Relaxed structures: Cmce P(010) on P42/mnm SnO2(110)

3 cells of P(010) on 2 of SnO2(110), with [100] along [001]; the film is strained by −0.1% and −2.5% in the plane and +0.8% along its normal. The learned potential PET-MAD placed the film on the substrate, for up to three pairs of terminations. DFT then relaxed up to 6 Å on each side of the interface, with the rest of the substrate held and the rest of the film rigid, and the same atoms of each slab alone.

The interface (O48P60Sn24), relaxed in r2SCAN+rVV10:
132
Lattice="3.2048 0 0 0 13.4405 0 0 0 60.48" pbc="T T F"
O 3.204 0 7.511
O 3.204 6.721 7.511
O 1.602 2.111 8.684
O 1.602 4.6 8.681
Sn 1.602 6.716 8.676
O 1.602 8.831 8.684
O 1.602 11.32 8.681
Sn 1.602 13.437 8.676
Sn 3.204 3.356 8.946
Sn 3.204 10.076 8.946
O 0.001 6.716 10.123
O 0.001 13.437 10.123
O 3.204 3.359 10.939
O 3.204 10.08 10.939
O 1.603 1.313 12.217
O 1.602 5.403 12.218
Sn 0 6.718 12.17
O 1.603 8.033 12.217
O 1.602 12.123 12.218
Sn 0 13.438 12.17
Sn 1.602 3.358 12.259
Sn 1.602 10.078 12.259
O 0 3.36 13.516
O 0 10.08 13.516
O 0 0 14.264
O 0 6.72 14.264
Sn 1.602 0 15.57
O 1.602 2.054 15.57
Sn 0 3.36 15.57
O 1.602 4.666 15.57
Sn 1.602 6.72 15.57
O 1.602 8.774 15.57
Sn 0 10.08 15.57
O 1.602 11.386 15.57
O 0 0 16.876
O 0 6.72 16.876
O 0 3.36 17.624
O 0 10.08 17.624
Sn 0 0 18.93
O 1.602 1.306 18.93
Sn 1.602 3.36 18.93
O 1.602 5.414 18.93
Sn 0 6.72 18.93
O 1.602 8.026 18.93
Sn 1.602 10.08 18.93
O 1.602 12.134 18.93
O 0 3.36 20.236
O 0 10.08 20.236
O 0 0 20.984
O 0 6.72 20.984
Sn 1.603 0.003 22.25
O 1.602 2.043 22.276
Sn 0 3.359 22.316
O 1.602 4.676 22.291
Sn 1.603 6.721 22.257
O 1.603 8.768 22.288
Sn 0 10.082 22.312
O 1.603 11.399 22.29
O 0 0.008 23.581
O 0 6.731 23.585
O 3.204 3.334 24.354
O 0.001 10.086 24.357
Sn 0.001 0.004 25.577
Sn 0.001 6.723 25.59
O 1.604 1.256 25.843
Sn 1.602 3.368 25.774
O 1.604 5.472 25.777
O 1.604 7.984 25.8
Sn 1.604 10.08 25.757
O 1.604 12.182 25.796
O 3.204 3.426 26.953
O 0.001 10.069 26.96
P 3.203 5.983 29.253
P 1.601 4.491 29.351
P 1.601 9.147 29.398
P 1.6 0.07 29.514
P 3.202 1.548 29.491
P 3.204 10.635 29.496
P 3.203 6.805 31.373
P 1.601 3.875 31.534
P 1.6 8.281 31.467
P 3.204 2.387 31.595
P 3.203 11.261 31.664
P 1.601 12.75 31.651
P 3.204 0.129 34.759
P 1.601 1.608 34.767
P 3.204 4.609 34.759
P 1.601 6.088 34.767
P 3.204 9.089 34.759
P 1.601 10.568 34.767
P 1.601 2.369 36.89
P 0 3.848 36.88
P 1.601 6.849 36.89
P 0 8.328 36.88
P 1.601 11.329 36.89
P 0 12.808 36.88
P 1.601 0.129 40.128
P 3.204 1.608 40.137
P 1.601 4.609 40.128
P 3.204 6.088 40.137
P 1.601 9.089 40.128
P 3.204 10.568 40.137
P 3.204 2.369 42.26
P 1.602 3.848 42.25
P 3.204 6.849 42.26
P 1.602 8.328 42.25
P 3.204 11.329 42.26
P 1.602 12.808 42.25
P 3.204 0.129 45.498
P 1.601 1.608 45.507
P 3.204 4.609 45.498
P 1.601 6.088 45.507
P 3.204 9.089 45.498
P 1.601 10.568 45.507
P 1.601 2.369 47.63
P 0 3.848 47.62
P 1.601 6.849 47.63
P 0 8.328 47.62
P 1.601 11.329 47.63
P 0 12.808 47.62
P 1.593 0.167 50.848
P 1.593 4.647 50.848
P 1.593 9.127 50.848
P 3.197 1.642 50.853
P 3.197 6.122 50.853
P 3.197 10.603 50.853
P 1.593 3.88 52.948
P 1.593 8.36 52.948
P 1.593 12.84 52.948
P 3.196 2.411 52.956
P 3.196 6.891 52.956
P 3.196 11.371 52.956

The strained slab of Cmce P(010) alone (P60), relaxed in r2SCAN+rVV10:
60
Lattice="3.2048 0 0 0 13.4405 0 0 0 38.4" pbc="T T F"
P 1.602 0.258 7.415
P 3.204 1.738 7.421
P 1.602 4.737 7.415
P 0 6.218 7.42
P 1.602 9.217 7.415
P 0 10.698 7.42
P 0 2.493 9.549
P 1.602 3.981 9.542
P 0 6.973 9.548
P 1.603 8.46 9.542
P 3.204 11.454 9.548
P 1.601 12.941 9.542
P 0.008 0.169 12.77
P 1.61 1.648 12.778
P 0.008 4.649 12.77
P 1.61 6.128 12.778
P 0.008 9.129 12.77
P 1.61 10.608 12.778
P 1.61 2.409 14.901
P 0.009 3.888 14.891
P 1.61 6.889 14.901
P 0.009 8.368 14.891
P 1.61 11.369 14.901
P 0.009 12.848 14.891
P 1.61 0.169 18.139
P 0.008 1.648 18.148
P 1.61 4.649 18.139
P 0.008 6.128 18.148
P 1.61 9.129 18.139
P 0.008 10.608 18.148
P 0.008 2.409 20.271
P 1.611 3.888 20.261
P 0.008 6.889 20.271
P 1.611 8.368 20.261
P 0.008 11.369 20.271
P 1.611 12.848 20.261
P 0.008 0.169 23.509
P 1.61 1.648 23.518
P 0.008 4.649 23.509
P 1.61 6.128 23.518
P 0.008 9.129 23.509
P 1.61 10.608 23.518
P 1.61 2.409 25.641
P 0.009 3.888 25.631
P 1.61 6.889 25.641
P 0.009 8.368 25.631
P 1.61 11.369 25.641
P 0.009 12.848 25.631
P 1.602 0.207 28.859
P 0.002 1.682 28.864
P 1.602 4.687 28.859
P 0.002 6.162 28.864
P 1.602 9.167 28.859
P 0.002 10.643 28.864
P 0.001 2.451 30.967
P 1.602 3.92 30.959
P 0.001 6.931 30.967
P 1.602 8.4 30.959
P 0.001 11.411 30.967
P 1.602 12.88 30.959
